Relaxed surfaces of WSe2Mo3S6 (P-6m2)

Miller indices refer to the conventional cell with roughly a = 3.1 Å, c = 24.1 Å. A slab's termination, or an adsorbate's site, needn't be the most stable one. Unless it was free, the lattice is the bulk crystal's, which may come from another functional.

A (0001) slab (3 Mo, 6 S, 2 Se and 1 W atoms), relaxed in r2SCAN+rVV10 with the first 6 atoms held:
12
Lattice="3.2046 0 0 -1.6023 2.7752 0 0 0 36.8586" pbc="T T F"
Se 0 1.85 13.633
W 0 0 15.334
Se 0 1.85 17.034
S 0 0 20.205
Mo 0 1.85 21.751
S 0 0 23.297
S 0 0 7.37
Mo 0 1.85 8.916
S 0 0 10.462
S 0 1.85 26.397
Mo 0 0 27.943
S 0 1.85 29.489

A (1 1 -2 16) slab (30 Mo, 60 S, 20 Se and 10 W atoms), relaxed in r2SCAN+rVV10:
120
Lattice="5.5504 0 0 0 35.9612 0 0 0 27.2778" pbc="T T F"
Se 1.827 16.711 7.059
S 0.054 7.47 7.536
S 0.057 25.75 7.493
S 1.788 34.611 7.526
Se 4.563 15.315 8.243
W 0.161 17.488 8.646
S 2.809 24.539 8.627
S 2.809 6.27 8.684
S 4.585 33.399 8.661
Mo 1.701 8.38 8.824
Mo 1.701 26.649 8.79
Mo 0.143 35.51 8.825
W 2.878 16.709 9.429
Se 1.824 19.084 9.406
Se 1.855 14.346 9.524
S 1.79 0.813 9.75
Mo 4.577 7.45 9.741
S 0.05 9.659 9.731
S 0.003 23.477 9.738
Mo 4.578 25.707 9.697
S 0.053 27.913 9.716
Mo 2.816 34.567 9.731
S 0.003 5.222 9.804
S 1.842 32.338 9.774
Se 4.632 13.09 10.686
W 5.47 15.484 10.663
Se 4.561 17.903 10.812
S 2.788 22.289 10.843
S 2.789 4.041 10.916
Mo 1.887 6.264 10.911
S 2.81 8.492 10.932
Mo 1.887 24.512 10.854
S 2.812 26.737 10.899
S 4.608 31.148 10.879
Mo 5.508 33.372 10.888
S 4.583 35.597 10.933
Se 1.853 16.636 11.793
Se 1.855 11.935 11.862
W 2.782 14.283 11.881
S 0.007 21.159 11.931
S 0.004 25.591 11.924
S 0.007 2.92 12.006
Mo 4.629 5.132 12.023
S 0.002 7.352 11.973
Mo 4.629 23.372 11.957
S 1.84 30.022 11.969
Mo 2.767 32.234 11.993
S 1.841 34.452 11.958
S 2.78 20.012 13.04
S 2.783 1.775 13.11
Mo 1.854 3.992 13.126
S 2.785 6.209 13.136
Se 4.625 10.76 13.052
W 5.539 13.121 13.05
Se 4.634 15.487 13.056
Mo 1.853 22.23 13.054
S 2.785 24.445 13.077
S 4.613 28.874 13.074
Mo 5.543 31.091 13.09
S 4.611 33.305 13.112
S 0.009 18.881 14.141
S 0.01 0.646 14.2
Mo 4.629 2.86 14.224
S 0.005 5.078 14.237
Se 1.858 9.603 14.222
W 2.764 11.969 14.227
Se 1.85 14.33 14.226
Mo 4.629 21.098 14.152
S 0.008 23.315 14.167
S 1.836 27.746 14.166
Mo 2.768 29.96 14.188
S 1.837 32.177 14.204
Mo 1.854 1.718 15.32
S 2.783 3.931 15.347
S 2.778 17.738 15.305
Mo 1.854 19.958 15.254
S 2.782 22.17 15.271
S 4.616 26.599 15.32
Mo 5.542 28.817 15.285
S 4.616 31.03 15.309
W 0.007 10.807 15.396
Se 4.63 13.155 15.416
S 2.779 35.461 15.354
Se 4.628 8.454 15.485
S 0.034 16.599 16.345
S 1.808 25.455 16.345
Mo 4.662 0.578 16.424
S 0.013 2.801 16.434
Mo 4.662 18.826 16.367
S 0.014 21.049 16.362
Mo 2.733 27.679 16.39
S 1.832 29.903 16.399
S 0.037 34.315 16.379
Se 1.786 7.187 16.466
W 2.695 9.606 16.615
Se 1.857 12 16.591
S 2.778 1.613 17.54
S 2.825 15.431 17.547
Mo 1.802 17.64 17.536
S 2.778 19.868 17.474
S 4.565 24.277 17.528
Mo 0.041 26.484 17.547
S 4.617 28.713 17.504
S 2.829 33.138 17.562
Mo 1.803 35.345 17.581
W 0.103 8.381 17.849
Se 4.63 10.745 17.753
Se 4.599 6.007 17.872
Mo 4.476 16.71 18.454
Mo 2.918 25.542 18.453
Mo 4.476 34.402 18.487
W 2.936 7.602 18.632
S 0.033 18.82 18.594
S 1.81 27.652 18.616
S 0.034 0.551 18.651
Se 1.788 9.775 19.035
S 2.83 17.62 19.741
S 4.563 26.44 19.751
S 2.832 35.301 19.785
Se 4.602 8.38 20.219

A (0001) slab (3 Mo, 6 S, 2 Se and 1 W atoms), relaxed in r2SCAN+rVV10 with the first 6 atoms held:
12
Lattice="3.2046 0 0 -1.6023 2.7752 0 0 0 36.7879" pbc="T T F"
S 0 0 13.942
Mo 0 1.85 15.489
S 0 0 17.034
S 0 1.85 20.134
Mo 0 0 21.68
S 0 1.85 23.226
Se 0 1.85 7.363
W 0 0 9.062
Se 0 1.85 10.763
S 0 0 26.336
Mo 0 1.85 27.882
S 0 0 29.427

A (1 0 -1 10) slab (18 Mo, 36 S, 12 Se and 6 W atoms), relaxed in r2SCAN+rVV10 with the first 24 atoms held:
72
Lattice="3.2046 0 0 0 37.4989 0 0 0 25.0031" pbc="T T F"
Se 1.602 11.024 11.103
S 0 29.878 11.218
Mo 1.602 3.744 11.345
S 1.602 1.335 11.445
Mo 0 22.645 11.512
S 0 20.236 11.612
S 1.602 34.01 11.639
W 0 12.852 11.739
Mo 1.602 31.602 11.739
Se 0 15.365 11.754
S 0 5.468 11.867
S 1.602 24.369 12.034
Se 0 8.97 12.969
S 1.602 27.824 13.084
Mo 0 1.69 13.211
S 0 36.78 13.311
Mo 1.602 20.591 13.378
S 1.602 18.182 13.478
S 0 31.957 13.506
W 1.602 10.798 13.606
Se 1.602 13.311 13.62
Mo 0 29.548 13.606
S 1.602 3.414 13.733
S 0 22.316 13.9
Se 0 18.949 6.679
S 1.602 37.256 6.727
S 0 9.361 7.343
Se 1.602 15.397 7.264
S 0 33.977 7.444
S 1.602 28.24 7.467
S 1.602 5.447 7.672
Mo 1.602 7.76 7.831
S 0 24.345 7.838
Mo 0 26.655 8.002
W 0 17.126 8.085
Mo 1.602 35.645 8.088
Se 0 13.185 9.218
S 1.602 31.902 9.354
Mo 0 5.765 9.486
S 0 3.369 9.577
S 1.602 22.269 9.745
Mo 1.602 24.664 9.653
W 1.602 15.022 9.844
S 0 36.09 9.808
Se 1.602 17.619 9.921
Mo 0 33.615 9.894
S 1.602 7.54 10.072
S 0 26.443 10.242
Se 1.602 6.739 14.764
S 0 25.75 14.877
S 1.602 34.703 15.142
Mo 1.602 37.177 15.057
Mo 0 18.573 15.223
S 0 16.1 15.302
S 1.602 29.925 15.372
W 0 8.63 15.493
Se 0 11.164 15.522
Mo 1.602 27.53 15.465
S 0 1.39 15.597
S 1.602 20.286 15.765
Mo 0 35.146 16.862
Mo 1.602 16.535 17.025
W 1.602 6.56 17.127
Mo 0 25.545 17.117
S 0 27.853 17.279
Se 1.602 8.978 17.452
S 1.602 36.815 17.506
S 0 18.204 17.67
S 1.602 23.967 17.674
Se 0 4.842 17.756
S 0 33.535 18.221
S 1.602 14.913 18.373

A (10-16) slab (30 Mo, 60 S, 20 Se and 10 W atoms), relaxed in r2SCAN+rVV10 with the first 44 atoms held:
120
Lattice="6.4091 0 0 0 30.22 0 0 0 26.4441" pbc="T T F"
Mo 0 13.65 11.31
Mo 3.205 13.65 11.31
S 1.602 15.451 11.39
S 4.807 15.451 11.39
Mo 1.602 28.949 11.434
Mo 4.807 28.949 11.434
S 0 0.529 11.514
S 3.205 0.529 11.514
Se 1.602 19.116 11.593
Se 4.807 19.116 11.593
S 0 4.135 11.678
S 3.205 4.135 11.678
Mo 1.602 5.935 11.758
Mo 4.807 5.935 11.758
W 0 21.045 11.758
W 3.205 21.045 11.758
S 0 11.341 12.002
S 3.205 11.341 12.002
S 1.602 26.64 12.126
S 4.807 26.64 12.126
S 0 6.715 13.382
S 3.205 6.715 13.382
Se 1.602 21.955 13.467
Se 4.807 21.955 13.467
Mo 1.602 12.121 13.626
Mo 4.807 12.121 13.626
S 0 13.921 13.706
S 3.205 13.921 13.706
Mo 0 27.42 13.75
Mo 3.205 27.42 13.75
S 1.602 29.22 13.83
S 4.807 29.22 13.83
Se 0 17.587 13.909
Se 3.205 17.587 13.909
S 1.602 2.606 13.994
S 4.807 2.606 13.994
Mo 0 4.406 14.074
Mo 3.205 4.406 14.074
W 1.602 19.516 14.074
W 4.807 19.516 14.074
S 1.602 9.812 14.318
S 4.807 9.812 14.318
S 0 25.11 14.442
S 3.205 25.11 14.442
S 0 14.408 7.455
Se 1.792 23.929 7.585
Se 4.617 23.928 7.585
S 1.603 29.668 7.593
S 3.253 8.682 7.794
S 6.362 8.684 7.795
S 4.807 1.354 8.008
S 3.205 16.34 7.96
Mo 1.545 15.174 9.038
Mo 4.864 15.174 9.038
Mo 0.052 0.257 9.165
Mo 3.153 0.256 9.164
S 0 16.946 9.199
Se 3.205 20.639 9.156
Se 0 20.765 9.176
S 1.602 2.014 9.3
S 4.807 5.607 9.289
S 1.602 5.757 9.303
Mo 3.343 7.455 9.505
Mo 6.271 7.455 9.505
W 1.715 22.589 9.46
W 4.695 22.588 9.46
S 1.616 12.879 9.676
S 4.794 12.878 9.677
S 3.218 28.178 9.799
S 6.396 28.179 9.798
S 1.602 8.273 10.997
Se 0 23.539 11.036
S 4.808 8.332 11.128
Se 3.204 23.598 11.143
S 1.603 5.193 15.689
S 4.806 5.211 15.688
Se 0 20.329 15.842
Se 3.205 20.36 15.833
Mo 0 10.581 15.942
Mo 3.205 10.621 15.915
S 1.575 12.393 16.012
S 4.834 12.393 16.012
Mo 4.807 25.925 16.036
Mo 1.602 25.885 16.069
S 0.026 27.7 16.134
S 3.178 27.7 16.134
Se 1.631 15.88 16.217
Se 4.778 15.879 16.217
S 3.242 1.061 16.261
S 6.372 1.062 16.262
Mo 1.603 2.883 16.358
Mo 4.806 2.92 16.379
W 0 17.853 16.44
W 3.205 17.897 16.431
S 3.205 8.287 16.467
S 4.808 23.593 16.603
S 0.001 8.265 16.769
S 1.602 23.569 16.903
S 0.036 3.702 18.033
S 3.168 3.703 18.033
Mo 1.813 9.117 18.164
Mo 4.596 9.117 18.164
Se 1.589 18.725 18.25
S 3.205 11.011 18.284
Se 4.82 18.726 18.251
Mo 3.413 24.425 18.296
Mo 6.201 24.425 18.296
S 0 10.734 18.402
S 4.807 26.318 18.403
Mo 0.002 1.455 18.517
Mo 3.203 1.455 18.517
S 1.603 26.045 18.524
W 1.826 16.352 18.575
W 4.583 16.353 18.575
S 1.603 30.116 19.076
Se 0 14.826 19.229
S 3.206 8.044 19.71
S 4.807 23.338 19.837
S 4.807 1.454 20.168
Se 3.205 15.75 20.489

A (10-16) slab (30 Mo, 60 S, 20 Se and 10 W atoms), relaxed in r2SCAN+rVV10 with the first 44 atoms held:
120
Lattice="6.4091 0 0 0 30.22 0 0 0 26.4441" pbc="T T F"
Mo 0 13.65 11.31
Mo 3.205 13.65 11.31
S 1.602 15.451 11.39
S 4.807 15.451 11.39
Mo 1.602 28.949 11.434
Mo 4.807 28.949 11.434
S 0 0.529 11.514
S 3.205 0.529 11.514
Se 1.602 19.116 11.593
Se 4.807 19.116 11.593
S 0 4.135 11.678
S 3.205 4.135 11.678
Mo 1.602 5.935 11.758
Mo 4.807 5.935 11.758
W 0 21.045 11.758
W 3.205 21.045 11.758
S 0 11.341 12.002
S 3.205 11.341 12.002
S 1.602 26.64 12.126
S 4.807 26.64 12.126
S 0 6.715 13.382
S 3.205 6.715 13.382
Se 1.602 21.955 13.467
Se 4.807 21.955 13.467
Mo 1.602 12.121 13.626
Mo 4.807 12.121 13.626
S 0 13.921 13.706
S 3.205 13.921 13.706
Mo 0 27.42 13.75
Mo 3.205 27.42 13.75
S 1.602 29.22 13.83
S 4.807 29.22 13.83
Se 0 17.587 13.909
Se 3.205 17.587 13.909
S 1.602 2.606 13.994
S 4.807 2.606 13.994
Mo 0 4.406 14.074
Mo 3.205 4.406 14.074
W 1.602 19.516 14.074
W 4.807 19.516 14.074
S 1.602 9.812 14.318
S 4.807 9.812 14.318
S 0 25.11 14.442
S 3.205 25.11 14.442
S 0 14.41 7.458
Se 1.845 23.935 7.58
Se 4.562 23.935 7.58
S 1.603 29.677 7.586
S 3.266 8.683 7.791
S 6.349 8.687 7.793
S 4.807 1.369 8.017
S 3.205 16.369 7.97
Mo 1.548 15.182 9.038
Mo 4.861 15.181 9.038
Mo 0.056 0.263 9.161
Mo 3.149 0.261 9.161
S 0 16.955 9.188
Se 3.204 20.642 9.159
Se 0 20.757 9.18
S 1.602 2.021 9.303
S 4.807 5.611 9.289
S 1.602 5.754 9.303
Mo 3.337 7.455 9.508
Mo 6.277 7.455 9.507
W 1.706 22.584 9.467
W 4.703 22.584 9.467
S 1.614 12.883 9.675
S 4.795 12.882 9.675
S 3.217 28.182 9.798
S 6.397 28.183 9.797
S 1.602 8.275 11.003
Se 0 23.539 11.044
S 4.807 8.331 11.126
Se 3.204 23.595 11.142
S 1.603 5.194 15.688
S 4.806 5.211 15.688
Se 0 20.328 15.843
Se 3.205 20.359 15.834
Mo 0 10.581 15.941
Mo 3.204 10.618 15.918
S 1.575 12.392 16.012
S 4.834 12.392 16.012
Mo 4.807 25.923 16.038
Mo 1.602 25.884 16.068
S 0.026 27.699 16.134
S 3.178 27.699 16.134
Se 1.63 15.881 16.219
Se 4.78 15.881 16.219
S 3.243 1.061 16.261
S 6.37 1.062 16.261
Mo 1.603 2.885 16.358
Mo 4.806 2.919 16.379
W 0 17.855 16.439
W 3.205 17.896 16.428
S 3.204 8.285 16.467
S 4.808 23.59 16.603
S 0 8.265 16.769
S 1.602 23.567 16.904
S 0.039 3.703 18.033
S 3.165 3.703 18.034
Mo 1.813 9.119 18.165
Mo 4.596 9.119 18.164
S 3.204 11.014 18.285
Se 1.591 18.72 18.253
Se 4.818 18.721 18.254
Mo 3.414 24.425 18.297
Mo 6.2 24.425 18.297
S 0 10.737 18.402
S 4.807 26.32 18.405
Mo 0.008 1.454 18.515
Mo 3.197 1.455 18.515
S 1.602 26.045 18.526
W 1.836 16.347 18.577
W 4.574 16.347 18.577
S 1.602 30.123 19.089
Se 0 14.829 19.238
S 3.205 8.042 19.708
S 4.807 23.341 19.839
S 4.807 1.443 20.155
Se 3.205 15.669 20.474
